Relaxed surfaces of LaSr2V2O7 (I4/mmm)

Miller indices refer to the conventional cell with roughly a = 3.9 Å, c = 20.1 Å. A slab's termination, or an adsorbate's site, needn't be the most stable one. Unless it was free, the lattice is the bulk crystal's, which may come from another functional.

A (001) slab (2 La, 14 O, 4 Sr and 4 V atoms), relaxed in r2SCAN with the first 10 atoms held:
24
Lattice="3.8246 0 0 0 3.8246 0 0 0 33.953" pbc="T T F"
O 1.912 0 13.741
O 0 1.912 13.741
V 0 0 13.842
Sr 1.912 1.912 15.661
O 0 0 15.827
O 1.912 1.912 18.126
Sr 0 0 18.292
V 1.912 1.912 20.111
O 1.912 0 20.212
O 0 1.912 20.212
O 0 0 7.849
Sr 1.912 1.912 8.026
V 0 0 9.798
O 1.912 0 9.899
O 0 1.912 9.899
O 0 0 11.823
La 1.912 1.912 11.84
La 0 0 22.112
O 1.912 1.912 22.13
O 1.912 0 24.054
O 0 1.912 24.054
V 1.912 1.912 24.155
Sr 0 0 25.927
O 1.912 1.912 26.103
